Relaxed structures from a DFT study of the fcc Cu(111) / 3 atomic planes of hcp Ti(0001) / 7 atomic planes of N-terminated rock-salt TiN(111) / fcc Cu(111) junction

They can include metastable forms and reference structures, such as a clean host or a free molecule. Learned potentials proposed many of the starting structures, and made any amorphous part.

The stack (Cu130N36Ti54), relaxed in r2SCAN under constraints:
220
Lattice="8.9903 0 0 -4.4951 7.7858 0 0 0 47" pbc="T T F"
Cu 5.187 0.2 6.5
Cu 2.766 0.799 6.5
Cu 0.346 1.397 6.5
Cu 6.916 1.996 6.5
Cu 4.495 2.595 6.5
Cu 2.075 3.194 6.5
Cu -0.346 3.793 6.5
Cu 6.224 4.392 6.5
Cu 3.804 4.991 6.5
Cu 1.383 5.59 6.5
Cu -1.037 6.189 6.5
Cu -3.458 6.788 6.5
Cu 3.112 7.387 6.5
Cu 1.383 0.399 8.585
Cu 7.953 0.998 8.585
Cu 5.532 1.597 8.585
Cu 3.112 2.196 8.585
Cu 0.692 2.795 8.585
Cu -1.729 3.394 8.585
Cu 4.841 3.993 8.585
Cu 2.42 4.592 8.585
Cu 0 5.191 8.585
Cu -2.42 5.789 8.585
Cu 4.149 6.388 8.585
Cu 1.729 6.987 8.585
Cu -0.692 7.586 8.585
Cu 6.567 0.578 10.641
Cu 4.138 1.184 10.645
Cu 5.879 2.987 10.632
Cu 3.445 3.594 10.647
Cu 1.725 1.786 10.679
Cu -0.682 2.387 10.656
Cu 1.035 4.185 10.666
Cu -1.382 4.782 10.661
Cu 5.184 5.386 10.669
Cu 2.76 5.979 10.676
Cu 0.341 6.564 10.66
Cu -2.077 7.177 10.682
Cu 4.491 7.774 10.684
Cu 5.162 0.166 12.692
Cu 6.922 1.953 12.67
Cu 4.478 2.614 12.659
Cu 6.247 4.38 12.723
Cu 2.753 0.808 12.784
Cu 0.329 1.378 12.791
Cu 2.054 3.201 12.762
Cu -0.334 3.785 12.759
Cu 3.811 4.982 12.763
Cu 1.38 5.571 12.791
Cu -1.024 6.182 12.781
Cu -3.444 6.78 12.784
Cu 3.099 7.352 12.783
Cu 5.453 1.598 14.628
Cu 3.143 2.342 14.818
Cu -1.686 3.22 14.756
Cu 4.977 3.987 14.848
Cu 1.337 0.415 14.943
Cu 7.837 0.863 14.936
Cu 0.693 2.739 14.926
Cu 2.477 4.657 14.921
Cu -2.325 5.733 14.874
Cu 4.208 6.343 14.895
Cu 1.56 6.983 14.881
Cu -0.781 7.667 14.938
Cu 0.002 5.114 14.957
Ti 5.784 1.411 17.045
Ti 2.738 1.399 17.088
Ti 1.256 4.033 17.116
Ti -1.734 4.081 17.075
Ti -3.236 6.644 17.096
Ti 2.783 6.63 17.088
Ti -0.19 1.443 17.234
Ti 4.215 4.057 17.227
Ti -0.233 6.601 17.238
Ti 4.272 2.129 19.325
Ti 7.107 2.386 19.322
Ti 5.905 4.983 19.344
Ti 4.262 7.329 19.35
Ti 1.412 7.589 19.339
Ti 1.438 2.391 19.363
Ti -0.241 4.713 19.363
Ti 2.61 5 19.361
Ti -1.881 7.576 19.356
Ti -0.226 1.442 21.675
Ti 4.265 4.032 21.676
Ti -0.225 6.628 21.678
Ti 2.772 1.44 21.778
Ti 5.766 1.441 21.774
Ti -1.727 4.034 21.777
Ti 1.272 4.035 21.789
Ti -3.224 6.629 21.781
Ti 2.769 6.629 21.78
N 1.264 0.578 22.908
N 4.27 0.564 22.906
N 7.273 0.579 22.906
N -0.228 3.159 22.909
N 2.779 3.173 22.912
N 5.757 3.173 22.908
N -1.717 5.768 22.906
N 1.264 5.769 22.91
N 4.268 5.753 22.909
Ti 1.259 2.291 24.129
Ti 4.268 2.318 24.13
Ti 7.281 2.295 24.124
Ti -0.227 4.915 24.136
Ti 2.784 4.892 24.134
Ti 5.753 4.888 24.13
Ti -1.711 7.484 24.13
Ti 1.257 7.487 24.129
Ti 4.266 7.51 24.123
N -0.228 1.437 25.364
N 2.769 1.441 25.36
N 5.769 1.439 25.362
N -1.728 4.028 25.358
N 1.274 4.029 25.361
N 4.268 4.031 25.36
N -3.228 6.63 25.36
N -0.226 6.631 25.353
N 2.774 6.63 25.362
Ti 1.268 0.579 26.596
Ti 4.258 0.552 26.584
Ti 7.274 0.57 26.599
Ti -0.23 3.165 26.593
Ti 2.78 3.175 26.595
Ti 5.76 3.176 26.593
Ti 4.27 5.748 26.594
Ti -1.706 5.764 26.578
Ti 1.256 5.773 26.582
N 1.264 2.293 27.793
N 4.27 2.299 27.779
N 7.277 2.296 27.794
N -0.229 4.892 27.792
N 2.767 4.903 27.785
N 5.768 4.899 27.784
N -1.73 7.495 27.789
N 1.28 7.496 27.79
N 4.264 7.5 27.796
Ti 2.781 1.439 29.121
Ti 5.759 1.432 29.107
Ti -1.732 4.047 29.095
Ti 1.265 4.04 29.087
Ti -3.209 6.625 29.074
Ti -0.227 6.624 29.063
Ti 2.765 6.61 29.119
Ti -0.224 1.44 29.171
Ti 4.269 4.033 29.152
N 2.762 3.172 30.037
N 5.774 3.164 30.045
N 1.281 0.55 30.133
N 4.27 0.558 30.089
N -0.221 3.174 30.137
N -1.717 5.77 30.147
N 1.249 5.771 30.128
N 4.271 5.766 30.067
N 7.263 0.573 30.15
Cu 6.112 0.522 31.845
Cu -1.138 2.315 31.816
Cu -0.134 6.445 31.807
Cu -2.578 7.039 31.781
Cu 3.946 7.663 31.787
Cu 3.731 1.035 31.901
Cu 1.276 1.579 31.862
Cu 5.424 2.932 31.914
Cu 2.962 3.406 31.921
Cu 0.549 4.012 31.851
Cu -1.881 4.721 31.872
Cu 4.61 5.291 31.907
Cu 2.2 5.836 31.879
Cu 4.727 0.055 33.924
Cu 2.292 0.664 33.925
Cu -0.151 1.265 33.914
Cu 6.439 1.873 33.926
Cu 4.02 2.458 33.945
Cu 1.572 3.042 33.931
Cu -0.854 3.668 33.922
Cu 5.726 4.289 33.942
Cu 3.295 4.851 33.944
Cu 0.875 5.439 33.926
Cu -1.527 6.082 33.91
Cu 5.039 6.681 33.904
Cu 2.628 7.246 33.918
Cu 0.892 0.271 36.009
Cu 7.461 0.863 36.011
Cu 5.046 1.461 36.018
Cu 2.621 2.064 36.019
Cu 0.191 2.662 36.012
Cu 6.764 3.264 36.018
Cu 4.347 3.861 36.023
Cu 1.922 4.454 36.019
Cu -0.5 5.06 36.01
Cu -2.914 5.668 36.01
Cu 3.659 6.256 36.013
Cu 1.24 6.848 36.012
Cu -1.178 7.457 36.011
Cu 6.072 0.46 38.09
Cu 3.651 1.059 38.09
Cu 1.231 1.658 38.09
Cu -1.189 2.257 38.09
Cu 5.38 2.855 38.09
Cu 2.96 3.454 38.09
Cu 0.539 4.053 38.09
Cu -1.881 4.652 38.09
Cu 4.689 5.251 38.09
Cu 2.268 5.85 38.09
Cu -0.152 6.449 38.09
Cu -2.573 7.048 38.09
Cu 3.997 7.647 38.09
Cu 4.689 0.061 40.175
Cu 2.268 0.659 40.175
Cu -0.152 1.258 40.175
Cu 6.418 1.857 40.175
Cu 3.997 2.456 40.175
Cu 1.577 3.055 40.175
Cu -0.844 3.654 40.175
Cu 5.726 4.253 40.175
Cu 3.306 4.852 40.175
Cu 0.885 5.451 40.175
Cu -1.535 6.05 40.175
Cu 5.035 6.649 40.175
Cu 2.614 7.247 40.175

The stack (Cu130N36Ti54), relaxed in r2SCAN under constraints:
220
Lattice="8.9903 0 0 -4.4951 7.7858 0 0 0 47" pbc="T T F"
Cu 5.187 0.2 6.5
Cu 2.766 0.799 6.5
Cu 0.346 1.397 6.5
Cu 6.916 1.996 6.5
Cu 4.495 2.595 6.5
Cu 2.075 3.194 6.5
Cu -0.346 3.793 6.5
Cu 6.224 4.392 6.5
Cu 3.804 4.991 6.5
Cu 1.383 5.59 6.5
Cu -1.037 6.189 6.5
Cu -3.458 6.788 6.5
Cu 3.112 7.387 6.5
Cu 1.383 0.399 8.585
Cu 7.953 0.998 8.585
Cu 5.532 1.597 8.585
Cu 3.112 2.196 8.585
Cu 0.692 2.795 8.585
Cu -1.729 3.394 8.585
Cu 4.841 3.993 8.585
Cu 2.42 4.592 8.585
Cu 0 5.191 8.585
Cu -2.42 5.789 8.585
Cu 4.149 6.388 8.585
Cu 1.729 6.987 8.585
Cu -0.692 7.586 8.585
Cu 5.18 5.371 10.636
Cu 2.752 5.98 10.645
Cu -2.069 7.178 10.649
Cu 4.491 7.782 10.636
Cu 6.555 0.597 10.654
Cu 4.145 1.188 10.668
Cu 1.728 1.789 10.665
Cu -0.699 2.388 10.676
Cu 5.869 2.978 10.666
Cu 3.448 3.573 10.661
Cu 1.03 4.182 10.682
Cu -1.388 4.778 10.674
Cu 0.338 6.581 10.673
Cu 0.374 1.389 12.739
Cu 6.195 4.345 12.736
Cu 3.77 4.974 12.69
Cu -3.45 6.761 12.663
Cu 3.094 7.408 12.68
Cu 5.171 0.204 12.783
Cu 2.78 0.783 12.757
Cu 6.909 1.982 12.778
Cu 4.478 2.574 12.781
Cu 2.072 3.193 12.788
Cu -0.352 3.775 12.791
Cu 1.355 5.607 12.766
Cu -1.054 6.164 12.771
Cu 4.126 6.418 14.643
Cu 1.462 0.237 14.801
Cu 8.095 1.02 14.84
Cu -2.533 5.64 14.815
Cu 5.515 1.642 14.94
Cu 3.071 2.12 14.924
Cu 0.748 2.781 14.929
Cu -1.764 3.343 14.915
Cu 4.641 4 14.855
Cu 2.325 4.718 14.884
Cu -0.066 5.159 14.937
Cu 1.795 7.122 14.87
Cu -0.658 7.492 14.917
Ti 4.124 1.04 17.133
Ti 7.067 1.015 17.126
Ti 1.12 1.085 17.119
Ti -0.376 3.629 17.146
Ti 2.647 3.597 17.133
Ti 5.657 3.59 17.126
Ti 1.092 6.199 17.132
Ti 4.115 6.189 17.078
Ti -1.844 6.261 17.125
Ti 8.626 0.137 19.311
Ti 2.623 0.18 19.339
Ti 5.598 0.159 19.347
Ti 7.137 2.729 19.349
Ti 1.133 2.781 19.35
Ti 4.134 2.753 19.347
Ti 2.634 5.374 19.327
Ti 5.601 5.35 19.316
Ti -0.402 5.345 19.352
Ti 1.111 1.026 21.749
Ti 7.106 1.019 21.748
Ti 2.615 3.617 21.75
Ti 5.614 3.618 21.749
Ti -1.882 6.216 21.749
Ti 1.114 6.208 21.749
Ti 4.111 6.211 21.749
Ti 4.112 1.022 21.753
Ti -0.384 3.619 21.758
N -0.386 1.888 22.912
N 2.611 1.888 22.911
N 5.61 1.888 22.908
N -1.883 4.485 22.912
N 1.115 4.482 22.915
N 4.112 4.483 22.909
N -3.382 7.08 22.909
N -0.384 7.077 22.912
N 2.611 7.077 22.91
Ti 2.611 0.156 24.127
Ti 5.61 0.158 24.133
Ti 8.606 0.16 24.123
Ti 1.116 2.752 24.132
Ti 4.111 2.753 24.135
Ti 7.107 2.753 24.136
Ti -0.386 5.349 24.135
Ti 2.611 5.348 24.131
Ti 5.607 5.349 24.127
N 1.111 1.021 25.365
N 4.107 1.019 25.358
N 7.111 1.019 25.36
N -0.382 3.619 25.363
N 2.607 3.62 25.36
N 5.61 3.622 25.356
N -1.884 6.215 25.363
N 1.114 6.21 25.361
N 4.111 6.216 25.363
Ti -0.393 1.89 26.598
Ti 2.619 1.892 26.592
Ti 5.608 1.894 26.579
Ti -1.893 4.482 26.591
Ti 1.114 4.482 26.599
Ti 4.112 4.469 26.588
Ti -3.377 7.08 26.603
Ti -0.379 7.085 26.594
Ti 2.608 7.084 26.594
N 2.602 0.154 27.797
N 5.61 0.158 27.788
N 8.613 0.16 27.797
N 1.117 2.742 27.792
N 7.112 2.749 27.792
N 4.107 2.756 27.793
N -0.391 5.348 27.782
N 2.616 5.352 27.784
N 5.604 5.357 27.794
Ti 1.116 1.031 29.145
Ti 4.116 1.033 29.062
Ti 7.086 1.02 29.091
Ti -0.391 3.612 29.125
Ti 2.62 3.62 29.118
Ti 5.612 3.607 29.059
Ti -1.872 6.208 29.136
Ti 1.109 6.213 29.138
Ti 4.108 6.201 29.117
N 1.113 4.478 30.03
N -0.388 1.88 30.12
N 2.637 1.884 30.123
N -1.898 4.47 30.084
N 4.12 4.484 30.121
N -0.387 7.089 30.07
N 2.607 7.09 30.077
N 5.602 1.897 30.17
N -3.39 7.072 30.162
Cu -0.09 0.386 31.761
Cu 6.436 0.978 31.837
Cu 4.034 1.523 31.787
Cu 5.763 3.317 31.804
Cu 5.019 5.75 31.785
Cu -2.221 7.456 31.829
Cu 1.711 2.134 31.873
Cu -0.734 2.714 31.889
Cu 3.371 3.988 31.89
Cu 0.955 4.539 31.928
Cu -1.526 5.049 31.901
Cu 2.606 6.423 31.898
Cu 0.164 6.907 31.912
Cu 5.079 0.54 33.916
Cu 2.672 1.107 33.909
Cu 0.257 1.736 33.921
Cu 6.804 2.355 33.916
Cu 4.378 2.92 33.909
Cu 1.971 3.525 33.942
Cu -0.459 4.132 33.946
Cu 6.071 4.728 33.906
Cu 3.671 5.346 33.926
Cu 1.266 5.938 33.95
Cu -1.17 6.507 33.937
Cu -3.59 7.125 33.893
Cu 3.007 7.763 33.912
Cu 3.688 0.133 36.011
Cu 1.267 0.733 36
Cu 7.835 1.341 36.007
Cu 5.414 1.934 36.004
Cu 2.997 2.525 36.01
Cu 0.573 3.13 36.019
Cu -1.854 3.734 36.011
Cu 4.716 4.327 36.006
Cu 2.301 4.927 36.022
Cu -0.12 5.528 36.024
Cu -2.548 6.124 36.003
Cu 4.028 6.729 36.004
Cu 1.613 7.329 36.014
Cu -0.125 0.328 38.086
Cu 6.444 0.927 38.086
Cu 4.024 1.526 38.086
Cu 1.604 2.125 38.086
Cu -0.817 2.724 38.086
Cu 5.753 3.323 38.086
Cu 3.332 3.922 38.086
Cu 0.912 4.521 38.086
Cu -1.508 5.12 38.086
Cu 5.061 5.719 38.086
Cu 2.641 6.317 38.086
Cu 0.22 6.916 38.086
Cu -2.2 7.515 38.086
Cu 5.061 0.528 40.171
Cu 2.641 1.127 40.171
Cu 0.22 1.726 40.171
Cu 6.79 2.325 40.171
Cu 4.37 2.924 40.171
Cu 1.949 3.523 40.171
Cu -0.471 4.121 40.171
Cu 6.099 4.72 40.171
Cu 3.678 5.319 40.171
Cu 1.258 5.918 40.171
Cu -1.163 6.517 40.171
Cu -3.583 7.116 40.171
Cu 2.987 7.715 40.171

The stack (Cu130N36Ti54), relaxed in r2SCAN under constraints:
220
Lattice="8.9903 0 0 -4.4951 7.7858 0 0 0 47" pbc="T T F"
Cu 5.187 0.2 6.5
Cu 2.766 0.799 6.5
Cu 0.346 1.397 6.5
Cu 6.916 1.996 6.5
Cu 4.495 2.595 6.5
Cu 2.075 3.194 6.5
Cu -0.346 3.793 6.5
Cu 6.224 4.392 6.5
Cu 3.804 4.991 6.5
Cu 1.383 5.59 6.5
Cu -1.037 6.189 6.5
Cu -3.458 6.788 6.5
Cu 3.112 7.387 6.5
Cu 1.383 0.399 8.585
Cu 7.953 0.998 8.585
Cu 5.532 1.597 8.585
Cu 3.112 2.196 8.585
Cu 0.692 2.795 8.585
Cu -1.729 3.394 8.585
Cu 4.841 3.993 8.585
Cu 2.42 4.592 8.585
Cu 0 5.191 8.585
Cu -2.42 5.789 8.585
Cu 4.149 6.388 8.585
Cu 1.729 6.987 8.585
Cu -0.692 7.586 8.585
Cu 6.555 0.592 10.639
Cu -0.694 2.392 10.64
Cu 4.491 7.77 10.638
Cu 4.138 1.193 10.669
Cu 1.733 1.79 10.655
Cu 5.863 2.994 10.657
Cu 3.45 3.583 10.669
Cu 1.035 4.183 10.671
Cu -1.39 4.784 10.68
Cu 5.178 5.375 10.669
Cu 2.755 5.968 10.654
Cu 0.336 6.578 10.678
Cu -2.08 7.177 10.678
Cu 5.155 0.224 12.746
Cu 0.36 1.374 12.678
Cu 6.907 2.014 12.68
Cu -3.486 6.743 12.746
Cu 3.077 7.365 12.673
Cu 2.748 0.785 12.782
Cu 4.478 2.602 12.778
Cu 2.081 3.181 12.779
Cu -0.319 3.785 12.754
Cu 6.221 4.376 12.785
Cu 3.78 4.967 12.772
Cu 1.37 5.591 12.782
Cu -1.05 6.179 12.794
Cu 7.945 0.981 14.638
Cu 1.292 0.234 14.845
Cu 5.615 1.739 14.849
Cu 3.947 6.377 14.837
Cu 1.624 7.12 14.84
Cu 3.155 2.15 14.934
Cu 0.765 2.622 14.854
Cu -1.577 3.383 14.857
Cu 4.812 4.045 14.931
Cu 2.335 4.55 14.929
Cu 0.016 5.206 14.935
Cu -2.449 5.724 14.934
Cu -0.747 7.599 14.929
Ti 4.862 0.984 17.129
Ti 7.9 1.011 17.084
Ti 1.927 1.052 17.127
Ti 3.409 3.597 17.14
Ti 6.361 3.594 17.129
Ti 0.411 3.65 17.131
Ti 1.936 6.157 17.127
Ti 4.949 6.17 17.129
Ti -1.087 6.2 17.156
Ti 0.392 0.142 19.323
Ti 6.414 0.154 19.322
Ti -1.079 2.719 19.326
Ti 1.907 2.746 19.347
Ti 4.899 2.728 19.348
Ti 3.416 5.327 19.346
Ti 3.372 0.146 19.357
Ti -2.572 5.3 19.357
Ti 0.428 5.361 19.356
Ti 1.909 1.005 21.759
Ti 4.907 0.997 21.753
Ti 7.904 1.002 21.75
Ti 0.408 3.6 21.754
Ti 3.41 3.597 21.754
Ti 6.405 3.594 21.758
Ti -1.086 6.193 21.764
Ti 1.915 6.193 21.758
Ti 4.913 6.194 21.754
N 0.411 1.869 22.916
N 3.41 1.867 22.916
N 6.405 1.866 22.917
N -1.087 4.462 22.918
N 1.911 4.463 22.916
N 4.908 4.463 22.916
N -2.584 7.06 22.916
N 0.414 7.058 22.917
N 3.411 7.058 22.916
Ti 0.412 0.137 24.138
Ti 3.409 0.138 24.142
Ti 6.407 0.139 24.137
Ti -1.085 2.733 24.138
Ti 1.909 2.736 24.131
Ti 4.905 2.73 24.135
Ti -2.584 5.328 24.143
Ti 0.414 5.329 24.138
Ti 3.413 5.327 24.131
N 1.91 1.007 25.366
N 4.912 1.006 25.366
N 7.903 1.003 25.367
N 0.415 3.595 25.368
N 3.409 3.599 25.371
N 6.405 3.593 25.367
N -1.083 6.192 25.361
N 1.914 6.191 25.369
N 4.903 6.192 25.365
Ti 0.412 1.864 26.601
Ti 3.412 1.862 26.601
Ti 6.405 1.87 26.604
Ti -1.082 4.473 26.593
Ti 1.907 4.461 26.608
Ti 4.914 4.471 26.603
Ti -2.581 7.051 26.586
Ti 0.4 7.065 26.592
Ti 3.415 7.058 26.601
N 0.414 0.137 27.792
N 3.412 0.142 27.797
N 6.406 0.134 27.787
N -1.082 2.739 27.79
N 1.914 2.742 27.803
N 4.897 2.735 27.801
N -2.59 5.326 27.799
N 0.422 5.324 27.799
N 3.41 5.318 27.803
Ti 1.92 0.987 29.08
Ti 4.913 0.991 29.13
Ti 7.907 1.002 29.147
Ti 0.4 3.591 29.14
Ti 6.409 3.607 29.115
Ti -1.09 6.192 29.053
Ti 1.901 6.196 29.117
Ti 4.917 6.209 29.106
Ti 3.416 3.593 29.157
N 6.406 1.874 30.04
N 3.397 1.848 30.133
N 0.421 1.864 30.07
N -1.09 4.485 30.113
N 4.911 4.467 30.141
N 0.405 7.046 30.117
N 3.415 7.055 30.064
N 1.91 4.471 30.161
N -2.568 7.056 30.166
Cu 2.505 0.763 31.795
Cu 1.802 3.21 31.824
Cu 3.622 4.907 31.794
Cu 1.207 5.56 31.818
Cu -1.28 6.138 31.789
Cu 4.967 0.085 31.902
Cu 0.107 1.424 31.919
Cu 6.648 1.91 31.932
Cu 4.204 2.464 31.868
Cu -0.636 3.802 31.899
Cu 5.946 4.291 31.873
Cu -3.642 6.748 31.869
Cu 2.969 7.329 31.916
Cu 1.14 0.344 33.928
Cu 5.279 1.532 33.947
Cu 2.842 2.14 33.913
Cu 0.451 2.769 33.942
Cu 7.026 3.335 33.948
Cu 4.6 3.913 33.926
Cu 2.199 4.551 33.907
Cu -0.221 5.169 33.913
Cu -2.641 5.718 33.922
Cu 3.939 6.312 33.929
Cu 1.511 6.939 33.938
Cu -0.948 7.536 33.911
Cu 7.723 0.944 33.958
Cu 6.331 0.543 36.029
Cu 3.903 1.141 36.014
Cu 1.487 1.74 36.019
Cu -0.928 2.34 36.031
Cu 5.64 2.936 36.025
Cu 3.217 3.536 36.008
Cu 0.801 4.144 36.012
Cu -1.615 4.736 36.017
Cu 4.954 5.328 36.015
Cu 2.532 5.932 36.015
Cu 0.107 6.537 36.013
Cu -2.313 7.128 36.012
Cu 4.259 7.724 36.025
Cu 4.944 0.135 38.094
Cu 2.524 0.734 38.094
Cu 0.103 1.333 38.094
Cu 6.673 1.932 38.094
Cu 4.253 2.531 38.094
Cu 1.832 3.13 38.094
Cu -0.588 3.729 38.094
Cu 5.982 4.328 38.094
Cu 3.561 4.927 38.094
Cu 1.141 5.525 38.094
Cu -1.28 6.124 38.094
Cu -3.7 6.723 38.094
Cu 2.87 7.322 38.094
Cu 1.141 0.335 40.179
Cu 7.711 0.934 40.179
Cu 5.29 1.533 40.179
Cu 2.87 2.132 40.179
Cu 0.449 2.731 40.179
Cu 7.019 3.329 40.179
Cu 4.599 3.928 40.179
Cu 2.178 4.527 40.179
Cu -0.242 5.126 40.179
Cu -2.663 5.725 40.179
Cu 3.907 6.324 40.179
Cu 1.487 6.923 40.179
Cu -0.934 7.522 40.179

The stack (Cu129N36Ti54), relaxed in r2SCAN under constraints:
219
Lattice="8.9903 0 0 -4.4951 7.7858 0 0 0 47" pbc="T T F"
Cu 5.187 0.2 6.5
Cu 2.766 0.799 6.5
Cu 0.346 1.397 6.5
Cu 6.916 1.996 6.5
Cu 4.495 2.595 6.5
Cu 2.075 3.194 6.5
Cu -0.346 3.793 6.5
Cu 6.224 4.392 6.5
Cu 3.804 4.991 6.5
Cu 1.383 5.59 6.5
Cu -1.037 6.189 6.5
Cu -3.458 6.788 6.5
Cu 3.112 7.387 6.5
Cu 1.383 0.399 8.585
Cu 7.953 0.998 8.585
Cu 5.532 1.597 8.585
Cu 3.112 2.196 8.585
Cu 0.692 2.795 8.585
Cu -1.729 3.394 8.585
Cu 4.841 3.993 8.585
Cu 2.42 4.592 8.585
Cu 0 5.191 8.585
Cu -2.42 5.789 8.585
Cu 4.149 6.388 8.585
Cu 1.729 6.987 8.585
Cu -0.692 7.586 8.585
Cu 6.567 0.582 10.635
Cu 4.135 1.19 10.636
Cu 5.878 2.992 10.637
Cu 1.722 1.788 10.672
Cu -0.683 2.39 10.651
Cu 3.442 3.595 10.653
Cu 1.031 4.182 10.665
Cu -1.387 4.781 10.672
Cu 5.182 5.382 10.68
Cu 2.76 5.978 10.671
Cu 0.335 6.563 10.651
Cu -2.082 7.177 10.68
Cu 4.49 7.775 10.678
Cu 5.152 0.173 12.659
Cu 6.936 1.972 12.662
Cu 4.486 2.617 12.665
Cu 2.744 0.814 12.762
Cu 0.327 1.386 12.78
Cu 2.055 3.196 12.772
Cu -0.338 3.787 12.77
Cu 6.244 4.383 12.766
Cu 3.803 4.971 12.782
Cu 1.37 5.563 12.766
Cu -1.043 6.191 12.781
Cu -3.467 6.778 12.786
Cu 3.09 7.351 12.759
Cu 5.525 1.582 14.592
Cu 3.193 2.34 14.817
Cu -1.648 3.222 14.816
Cu 1.531 6.973 14.806
Cu 1.319 0.418 14.904
Cu 7.855 0.84 14.904
Cu 0.721 2.747 14.935
Cu 4.995 3.974 14.913
Cu 2.407 4.628 14.935
Cu -0.067 5.161 14.932
Cu -2.385 5.807 14.908
Cu 4.125 6.312 14.906
Cu -0.784 7.722 14.908
Ti 5.491 1.596 17.031
Ti 2.472 1.558 17.079
Ti -2.011 4.227 17.076
Ti 1.001 4.183 17.115
Ti -3.491 6.782 17.095
Ti 2.545 6.774 17.075
Ti -0.456 1.609 17.223
Ti 3.964 4.212 17.224
Ti -0.502 6.733 17.223
Ti 4.006 2.289 19.319
Ti 6.843 2.534 19.316
Ti 5.635 5.134 19.343
Ti 3.999 7.487 19.343
Ti -2.133 7.726 19.345
Ti 1.144 7.74 19.315
Ti 1.167 2.537 19.357
Ti -0.509 4.867 19.355
Ti 2.346 5.154 19.355
Ti -0.495 1.596 21.674
Ti 3.996 4.187 21.674
Ti -0.493 6.781 21.673
Ti 2.503 1.592 21.766
Ti 5.497 1.593 21.761
Ti -1.995 4.187 21.765
Ti 1.003 4.187 21.779
Ti -3.492 6.785 21.77
Ti 2.501 6.785 21.764
N 0.995 0.732 22.899
N 4.001 0.716 22.896
N 7.005 0.733 22.897
N -0.496 3.312 22.901
N 2.51 3.326 22.901
N 5.489 3.326 22.896
N -1.985 5.922 22.898
N 0.995 5.922 22.902
N 4 5.908 22.899
Ti 0.993 2.446 24.127
Ti 3.997 2.469 24.122
Ti 7.006 2.453 24.115
Ti 2.514 5.047 24.121
Ti 5.49 5.044 24.116
Ti -0.498 5.063 24.119
Ti -1.98 7.643 24.123
Ti 0.993 7.64 24.117
Ti 3.998 7.66 24.118
N 2.502 1.591 25.346
N -3.492 6.781 25.349
N 2.502 6.783 25.347
N -0.497 1.592 25.351
N 5.499 1.592 25.35
N -1.994 4.186 25.351
N 1.003 4.188 25.352
N 4.001 4.186 25.352
N -0.495 6.782 25.351
Ti 1.016 0.734 26.579
Ti 3.985 0.731 26.578
Ti 7.003 0.725 26.575
Ti -0.501 3.321 26.581
Ti 2.503 3.305 26.58
Ti 5.501 3.326 26.581
Ti -1.991 5.911 26.581
Ti 1.001 5.919 26.575
Ti 3.999 5.911 26.576
N 1.008 2.455 27.788
N 3.998 2.452 27.789
N 6.993 2.465 27.782
N -0.5 5.042 27.782
N 2.502 5.048 27.765
N 5.509 5.05 27.782
N 1.002 7.648 27.764
N 4.002 7.648 27.765
N -1.995 7.651 27.789
Ti -0.49 1.591 29.076
Ti 5.494 1.577 29.099
Ti -1.994 4.187 29.139
Ti 1.017 4.189 29.1
Ti 3.997 4.182 29.08
Ti -3.502 6.794 29.097
Ti -0.498 6.786 29.077
Ti 2.501 6.781 29.129
Ti 2.503 1.59 29.167
N 6.999 0.73 30.027
N 0.998 5.916 30.024
N 4.004 5.912 30.024
N 0.99 0.735 30.112
N 4 0.709 30.108
N -0.49 3.308 30.122
N 2.516 3.327 30.105
N 5.488 3.323 30.123
N -1.985 5.926 30.121
Cu 0.094 2.153 31.761
Cu 6.581 2.783 31.793
Cu 4.242 3.393 31.774
Cu -0.556 4.482 31.804
Cu -2.957 5.241 31.801
Cu -1.267 6.965 31.771
Cu 7.275 0.401 31.886
Cu 4.798 0.97 31.867
Cu 1.905 3.858 31.872
Cu 3.614 5.826 31.888
Cu 1.152 6.285 31.888
Cu -3.65 7.681 31.868
Cu 3.524 0.561 33.893
Cu 1.14 1.213 33.89
Cu 7.707 1.797 33.872
Cu 5.279 2.358 33.881
Cu 2.897 2.952 33.893
Cu 0.463 3.571 33.882
Cu -1.976 4.169 33.887
Cu 4.613 4.761 33.877
Cu 2.194 5.353 33.902
Cu -0.267 5.955 33.876
Cu -2.677 6.582 33.883
Cu 3.905 7.192 33.901
Cu 1.457 7.753 33.901
Cu 2.162 0.18 35.973
Cu -0.253 0.785 35.982
Cu 6.324 1.374 35.972
Cu 3.904 1.967 35.973
Cu 1.485 2.58 35.973
Cu -0.938 3.176 35.973
Cu 5.632 3.767 35.973
Cu 3.218 4.37 35.983
Cu 0.788 4.973 35.973
Cu -1.638 5.568 35.974
Cu 4.935 6.165 35.974
Cu 2.518 6.766 35.976
Cu 0.092 7.357 35.982
Cu 7.353 0.371 38.05
Cu 4.933 0.97 38.05
Cu 2.512 1.569 38.05
Cu 0.092 2.168 38.05
Cu 6.662 2.767 38.05
Cu 4.241 3.366 38.05
Cu 1.821 3.965 38.05
Cu -0.6 4.563 38.05
Cu 5.97 5.162 38.05
Cu 3.55 5.761 38.05
Cu 1.129 6.36 38.05
Cu -1.291 6.959 38.05
Cu -3.712 7.558 38.05
Cu 3.55 0.571 40.134
Cu 1.129 1.17 40.134
Cu 7.699 1.769 40.134
Cu 5.279 2.367 40.134
Cu 2.858 2.966 40.134
Cu 0.438 3.565 40.134
Cu -1.983 4.164 40.134
Cu 4.587 4.763 40.134
Cu 2.167 5.362 40.134
Cu -0.254 5.961 40.134
Cu -2.674 6.56 40.134
Cu 3.895 7.159 40.134
Cu 1.475 7.758 40.134
